Relaxed structures: Pm-3m K3AuO(110) on I-42d CuInSe2(101)

3 cells of K3AuO(110) on 3 of CuInSe2(101), with [1-10] along [11-1]; the film is strained by +1.9% and −3.1% in the plane and +1.4% along its normal. The learned potential PET-MAD placed the film on the substrate, for up to three pairs of terminations. DFT then relaxed up to 6 Å on each side of the interface, with the rest of the substrate held and the rest of the film rigid, and the same atoms of each slab alone.

The interface (18 Au, 30 Cu, 30 In, 54 K, 18 O and 60 Se atoms), relaxed in r2SCAN+rVV10:
210
Lattice="-2.893 6.4874 0 -14.4651 -6.4874 0 0 0 61.44" pbc="T T F"
Se -13.08 -0.687 6.642
Se -7.294 -0.687 6.642
Se -4.401 5.8 6.642
Se -15.65 -3.128 7.81
Se -9.864 -3.128 7.81
Se -6.971 3.359 7.81
In -14.028 1.174 8.018
In -8.242 1.174 8.018
In -2.456 1.174 8.018
In -11.549 -1.331 8.585
In -5.763 -1.331 8.585
In -2.87 5.156 8.585
Se -13.145 -5.708 9.545
Se -10.252 0.78 9.545
Se -4.466 0.78 9.545
Cu -14.609 -3.773 9.867
Cu -8.823 -3.773 9.867
Cu -5.93 2.715 9.867
Se -13.173 -1.92 10.58
Se -7.387 -1.92 10.58
Se -4.494 4.567 10.58
Cu -14.447 0.029 11.209
Cu -8.661 0.029 11.209
Cu -2.875 0.029 11.209
Se -13.031 1.921 11.736
Se -7.245 1.921 11.736
Se -1.458 1.921 11.736
In -11.572 -2.544 12.531
In -5.786 -2.544 12.531
In -2.893 3.944 12.531
Se -15.737 -0.599 13.178
Se -9.951 -0.599 13.178
Se -4.165 -0.599 13.178
In -14.465 -5.142 13.826
In -11.572 1.345 13.826
In -5.786 1.345 13.826
Se -13.019 -3.12 14.629
Se -7.233 -3.12 14.629
Se -4.34 3.368 14.629
Cu -14.465 -1.253 15.12
Cu -8.679 -1.253 15.12
Cu -2.893 -1.253 15.12
Se -13.193 0.691 15.768
Se -7.407 0.691 15.768
Se -1.621 0.691 15.768
Cu -11.572 -3.852 16.415
Cu -8.679 2.635 16.415
Cu -2.893 2.635 16.415
Se -15.912 -1.986 16.906
Se -10.126 -1.986 16.906
Se -7.233 4.502 16.906
In -14.465 -6.451 17.71
In -11.572 0.037 17.71
In -5.786 0.037 17.71
Se -12.844 -4.506 18.357
Se -9.951 1.981 18.357
Se -4.165 1.981 18.357
In -14.465 -2.562 19.004
In -8.679 -2.562 19.004
In -5.786 3.926 19.004
Se -13.019 -0.54 19.808
Se -7.233 -0.54 19.808
Se -1.447 -0.54 19.808
Cu -11.572 -5.16 20.299
Cu -8.679 1.327 20.299
Cu -2.893 1.327 20.299
Se -10.3 -3.216 20.947
Se -7.407 3.271 20.947
Se -1.621 3.271 20.947
Cu -11.572 -1.272 21.594
Cu -5.786 -1.272 21.594
Cu -2.893 5.216 21.594
Se -15.912 0.595 22.085
Se -10.126 0.595 22.085
Se -4.34 0.595 22.085
In -14.465 -3.87 22.889
In -8.679 -3.87 22.889
In -5.786 2.617 22.889
Se -12.844 -1.926 23.536
Se -7.058 -1.926 23.536
Se -4.165 4.561 23.536
In -14.465 0.018 24.183
In -8.679 0.018 24.183
In -2.893 0.018 24.183
Se -10.126 -4.447 24.987
Se -7.233 2.041 24.987
Se -1.447 2.041 24.987
Cu -11.572 -2.58 25.478
Cu -5.786 -2.58 25.478
Cu -2.893 3.907 25.478
Se -16.086 -0.636 26.125
Se -10.3 -0.636 26.125
Se -4.514 -0.636 26.125
Cu -5.762 1.326 26.741
Cu -14.47 -5.187 26.765
Cu -11.563 1.31 26.753
Se -13.026 -3.324 27.244
Se -10.105 3.154 27.265
Se -4.316 3.168 27.275
In -8.673 -1.314 28.046
In -5.76 5.195 28.024
In -14.505 -1.339 28.076
Se -12.892 0.67 28.671
Se -7.069 0.686 28.677
Se -1.351 0.738 28.698
In -11.636 -3.884 29.372
In -8.717 2.603 29.419
In -3.078 2.586 29.523
Se -4.383 -1.77 30.148
Cu -14.086 -6.012 30.209
Se -16.052 -1.784 30.193
Se -10.231 -1.762 30.154
Cu -11.277 0.601 30.322
Cu -5.442 0.604 30.322
Cu -8.602 -3.211 30.831
Cu -14.417 -3.09 31.043
Cu -5.772 3.22 31.005
Se -12.845 -4.603 31.569
Se -9.894 1.905 31.63
Se -4.168 1.841 31.805
K -5.889 -1.5 33.302
K -1.125 0.793 33.356
K -10.542 -3.404 33.527
K -14.998 -0.27 34.376
K -5.316 4.015 34.557
O -3.109 5.519 34.801
O -12.759 1.179 34.913
K -10.171 1.897 34.922
O -7.886 3.35 34.881
Au -13.612 -3.473 35.088
Au -3.947 0.802 35.116
Au -8.689 -1.299 35.211
K -11.976 -0.753 36.415
K -7.021 1.468 36.417
K -2.259 3.659 36.402
K -5.582 -1.754 36.903
K -0.81 0.387 36.861
K -10.569 -4.025 36.953
K -13.727 -3.182 38.525
O -11.306 -2.112 38.544
K -8.883 -1.032 38.532
O -6.466 0.06 38.548
K -4.047 1.141 38.525
O -1.65 2.22 38.525
Au -15.159 0.001 38.714
Au -10.317 2.176 38.66
Au -5.469 4.338 38.678
K -10.572 -3.736 40.388
K -5.75 -1.574 40.388
K -12.018 -0.492 40.388
K -0.928 0.589 40.388
K -7.196 1.67 40.388
K -2.375 3.833 40.388
Au -13.706 -3.195 42.246
Au -8.884 -1.033 42.246
K -15.152 0.048 42.246
O -12.741 1.13 42.246
Au -4.062 1.13 42.246
K -10.33 2.211 42.246
O -7.92 3.292 42.246
K -5.509 4.373 42.246
O -3.098 5.454 42.246
K -10.572 -3.736 44.105
K -5.75 -1.574 44.105
K -12.018 -0.492 44.105
K -0.928 0.589 44.105
K -7.196 1.67 44.105
K -2.375 3.833 44.105
K -13.706 -3.195 45.964
O -11.295 -2.114 45.964
K -8.884 -1.033 45.964
Au -15.152 0.048 45.964
O -6.473 0.048 45.964
K -4.062 1.13 45.964
Au -10.33 2.211 45.964
O -1.651 2.211 45.964
Au -5.509 4.373 45.964
K -10.572 -3.736 47.822
K -5.75 -1.574 47.822
K -12.018 -0.492 47.822
K -0.928 0.589 47.822
K -7.196 1.67 47.822
K -2.375 3.833 47.822
Au -13.706 -3.195 49.681
Au -8.884 -1.033 49.681
K -15.152 0.048 49.681
O -12.741 1.13 49.681
Au -4.062 1.13 49.681
K -10.33 2.211 49.681
O -7.92 3.292 49.681
K -5.509 4.373 49.681
O -3.098 5.454 49.681
K -11.934 -0.681 51.318
K -7.112 1.481 51.318
K -2.291 3.644 51.318
K -10.509 -3.883 51.714
K -5.688 -1.721 51.714
K -0.866 0.442 51.714
Au -15.053 -0.179 53.097
Au -10.232 1.984 53.097
Au -5.41 4.146 53.097
K -13.567 -3.503 53.434
O -11.328 -2.051 53.414
K -8.746 -1.34 53.434
O -6.506 0.111 53.414
K -3.924 0.822 53.434
O -1.684 2.274 53.414
K -12.14 -0.229 54.782
K -7.319 1.934 54.782
K -2.497 4.096 54.782

The strained slab of Pm-3m K3AuO(110) alone (18 Au, 54 K and 18 O atoms), relaxed in r2SCAN+rVV10:
90
Lattice="-2.893 6.4874 0 -14.4651 -6.4874 0 0 0 34.56" pbc="T T F"
K -10.702 -3.442 6.646
K -5.88 -1.279 6.648
K -1.06 0.88 6.646
K -15.013 -0.262 7.914
K -10.193 1.902 7.918
K -5.372 4.068 7.928
O -12.78 1.214 7.973
O -7.96 3.377 7.976
O -3.135 5.54 7.976
Au -13.588 -3.462 8.294
Au -8.767 -1.3 8.296
Au -3.945 0.864 8.296
K -11.944 -0.661 9.623
K -7.122 1.5 9.621
K -2.301 3.66 9.62
K -10.472 -3.975 10.098
K -5.651 -1.814 10.101
K -0.817 0.352 10.101
K -13.709 -3.198 11.729
O -11.301 -2.112 11.673
K -8.887 -1.036 11.728
O -6.479 0.051 11.674
K -4.064 1.123 11.726
O -1.656 2.213 11.674
Au -15.126 -0.016 11.758
Au -10.308 2.146 11.757
Au -5.484 4.309 11.754
K -10.575 -3.746 13.549
K -5.753 -1.583 13.549
K -12.021 -0.502 13.549
K -0.931 0.579 13.549
K -7.2 1.661 13.549
K -2.378 3.823 13.549
Au -13.709 -3.205 15.408
Au -8.887 -1.043 15.408
K -15.155 0.039 15.408
O -12.745 1.12 15.408
Au -4.066 1.12 15.408
K -10.334 2.201 15.408
O -7.923 3.282 15.408
K -5.512 4.364 15.408
O -3.101 5.445 15.408
K -10.575 -3.746 17.267
K -5.753 -1.583 17.267
K -12.021 -0.502 17.267
K -0.931 0.579 17.267
K -7.2 1.661 17.267
K -2.378 3.823 17.267
K -13.709 -3.205 19.125
O -11.298 -2.124 19.125
K -8.887 -1.043 19.125
Au -15.155 0.039 19.125
O -6.476 0.039 19.125
K -4.066 1.12 19.125
Au -10.334 2.201 19.125
O -1.655 2.201 19.125
Au -5.512 4.364 19.125
K -10.575 -3.746 20.984
K -5.753 -1.583 20.984
K -12.021 -0.502 20.984
K -0.931 0.579 20.984
K -7.2 1.661 20.984
K -2.378 3.823 20.984
Au -13.709 -3.205 22.842
Au -8.887 -1.043 22.842
K -15.155 0.039 22.842
O -12.745 1.12 22.842
Au -4.066 1.12 22.842
K -10.334 2.201 22.842
O -7.923 3.282 22.842
K -5.512 4.364 22.842
O -3.101 5.445 22.842
K -11.937 -0.691 24.479
K -7.116 1.471 24.479
K -2.294 3.634 24.479
K -10.513 -3.893 24.875
K -5.691 -1.73 24.875
K -0.869 0.432 24.875
Au -15.056 -0.188 26.258
Au -10.235 1.974 26.258
Au -5.413 4.137 26.258
K -13.571 -3.512 26.596
O -11.331 -2.061 26.575
K -8.749 -1.35 26.596
O -6.509 0.102 26.575
K -3.927 0.813 26.596
O -1.688 2.264 26.575
K -12.144 -0.238 27.944
K -7.322 1.924 27.944
K -2.5 4.087 27.944

The interface (18 Au, 30 Cu, 30 In, 54 K, 18 O and 60 Se atoms), relaxed in r2SCAN+rVV10:
210
Lattice="-2.893 6.4874 0 -14.4651 -6.4874 0 0 0 61.44" pbc="T T F"
Se -12.857 -4.429 6.635
Se -9.964 2.059 6.635
Se -4.178 2.059 6.635
Cu -14.464 -5.808 7.408
Cu -11.571 0.68 7.408
Cu -5.785 0.68 7.408
Cu -14.17 -3.112 8.003
Cu -8.384 -3.112 8.003
Cu -5.491 3.376 8.003
Se -13.161 -0.758 8.182
Se -7.375 -0.758 8.182
Se -4.482 5.729 8.182
In -11.69 -5.101 8.826
In -8.797 1.387 8.826
In -3.011 1.387 8.826
Se -15.82 -3.203 9.641
Se -10.034 -3.203 9.641
Se -7.141 3.284 9.641
In -11.594 -1.179 10.23
In -5.808 -1.179 10.23
In -2.915 5.309 10.23
Se -13.01 -5.686 11.032
Se -10.117 0.802 11.032
Se -4.331 0.802 11.032
Cu -14.465 -3.834 11.524
Cu -8.679 -3.834 11.524
Cu -5.786 2.654 11.524
Se -13.193 -1.889 12.172
Se -7.407 -1.889 12.172
Se -4.514 4.598 12.172
Cu -14.465 0.055 12.819
Cu -8.679 0.055 12.819
Cu -2.893 0.055 12.819
Se -13.019 1.922 13.31
Se -7.233 1.922 13.31
Se -1.447 1.921 13.31
In -11.572 -2.544 14.114
In -5.786 -2.544 14.114
In -2.893 3.944 14.114
Se -15.737 -0.599 14.761
Se -9.951 -0.599 14.761
Se -4.165 -0.599 14.761
In -14.465 -5.142 15.409
In -11.572 1.345 15.409
In -5.786 1.345 15.409
Se -13.019 -3.12 16.212
Se -7.233 -3.12 16.212
Se -4.34 3.368 16.212
Cu -14.465 -1.253 16.703
Cu -8.679 -1.253 16.703
Cu -2.893 -1.253 16.703
Se -13.193 0.691 17.351
Se -7.407 0.691 17.351
Se -1.621 0.691 17.351
Cu -11.572 -3.852 17.998
Cu -8.679 2.635 17.998
Cu -2.893 2.635 17.998
Se -15.912 -1.986 18.489
Se -10.126 -1.986 18.489
Se -7.233 4.502 18.489
In -14.465 -6.451 19.293
In -11.572 0.037 19.293
In -5.786 0.037 19.293
Se -12.844 -4.506 19.94
Se -9.951 1.981 19.94
Se -4.165 1.981 19.94
In -14.465 -2.562 20.587
In -8.679 -2.562 20.587
In -5.786 3.926 20.587
Se -13.019 -0.54 21.391
Se -7.233 -0.54 21.391
Se -1.447 -0.54 21.391
Cu -11.572 -5.16 21.882
Cu -8.679 1.327 21.882
Cu -2.893 1.327 21.882
Se -10.3 -3.216 22.529
Se -7.407 3.271 22.529
Se -1.621 3.271 22.529
Cu -11.572 -1.272 23.177
Cu -5.786 -1.272 23.177
Cu -2.893 5.216 23.177
Se -15.912 0.595 23.668
Se -10.126 0.595 23.668
Se -4.34 0.595 23.668
In -14.465 -3.87 24.472
In -8.679 -3.87 24.472
In -5.786 2.617 24.472
Se -12.844 -1.926 25.119
Se -7.058 -1.926 25.119
Se -4.165 4.561 25.119
In -14.465 0.018 25.766
In -8.679 0.018 25.766
In -2.893 0.018 25.766
Se -10.176 -4.42 26.547
Se -1.449 2.032 26.574
Se -7.269 2.071 26.558
Cu -2.889 3.909 27.075
Cu -5.839 -2.565 27.198
Cu -11.59 -2.506 27.174
Se -16.037 -0.66 27.738
Se -4.576 -0.528 27.688
Se -10.31 -0.515 27.751
Cu -14.521 -5.282 28.365
Cu -11.793 1.313 28.486
Cu -5.979 1.331 28.497
Se -4.511 3.29 28.754
Se -13.127 -3.364 28.853
Se -7.497 -3.225 28.851
In -14.382 -1.241 29.725
In -2.933 -1.04 29.656
In -10.701 -3.621 29.837
In -8.707 -1.051 29.818
In -7.971 2.883 29.783
Se -1.237 0.748 30.422
In -2.637 2.885 30.434
Se -12.714 0.484 30.598
Se -6.945 0.627 30.605
Se -4.359 -1.883 31.613
Se -16.014 -1.728 31.69
Se -10.031 -2.055 31.8
K -11.809 -5.277 33.306
K -7.048 -2.992 33.264
K -4.69 5.607 33.39
K -11.259 0.143 34.227
K -6.449 2.326 34.209
O -9.057 1.663 34.753
K -16 -2.024 34.912
O -13.803 -0.48 34.904
O -4.141 3.72 34.874
Au -9.847 -3.006 35.142
Au -4.998 -0.881 35.076
Au -14.58 -5.2 35.258
K -12.883 -2.35 36.421
K -8.193 -0.194 36.351
K -3.402 1.802 36.362
K -9.635 3.023 36.796
K -14.334 0.918 36.893
K -4.878 5.071 36.88
K -14.777 -4.889 38.52
O -12.359 -3.792 38.548
K -9.94 -2.698 38.512
O -7.545 -1.636 38.506
K -5.156 -0.559 38.474
O -2.724 0.494 38.528
Au -16.2 -1.671 38.672
Au -11.363 0.5 38.733
Au -6.594 2.636 38.725
K -13.086 -2.19 40.369
K -8.264 -0.028 40.369
K -14.532 1.054 40.369
K -3.442 2.135 40.369
K -9.71 3.216 40.369
K -4.889 5.378 40.369
Au -14.773 -4.893 42.228
Au -9.951 -2.731 42.228
K -16.22 -1.65 42.228
O -13.809 -0.568 42.228
Au -5.13 -0.568 42.228
K -11.398 0.513 42.228
O -8.987 1.594 42.228
K -6.576 2.675 42.228
O -4.165 3.757 42.228
K -13.086 -2.19 44.086
K -8.264 -0.028 44.086
K -14.532 1.054 44.086
K -3.442 2.135 44.086
K -9.71 3.216 44.086
K -4.889 5.378 44.086
K -14.773 -4.893 45.945
O -12.362 -3.812 45.945
K -9.951 -2.731 45.945
Au -16.22 -1.65 45.945
O -7.541 -1.65 45.945
K -5.13 -0.568 45.945
Au -11.398 0.513 45.945
O -2.719 0.513 45.945
Au -6.576 2.675 45.945
K -13.086 -2.19 47.803
K -8.264 -0.028 47.803
K -14.532 1.054 47.803
K -3.442 2.135 47.803
K -9.71 3.216 47.803
K -4.889 5.378 47.803
Au -14.773 -4.893 49.662
Au -9.951 -2.731 49.662
K -16.22 -1.65 49.662
O -13.809 -0.568 49.662
Au -5.13 -0.568 49.662
K -11.398 0.513 49.662
O -8.987 1.594 49.662
K -6.576 2.675 49.662
O -4.165 3.757 49.662
K -13.002 -2.379 51.299
K -8.18 -0.217 51.299
K -3.358 1.946 51.299
K -14.47 0.906 51.695
K -9.648 3.069 51.695
K -4.827 5.231 51.695
Au -16.121 -1.876 53.078
Au -11.299 0.286 53.078
Au -6.477 2.449 53.078
K -14.635 -5.2 53.416
O -12.395 -3.749 53.395
K -9.813 -3.038 53.416
O -7.574 -1.586 53.395
K -4.992 -0.875 53.416
O -2.752 0.576 53.395
K -13.208 -1.926 54.763
K -8.386 0.236 54.763
K -3.565 2.398 54.763
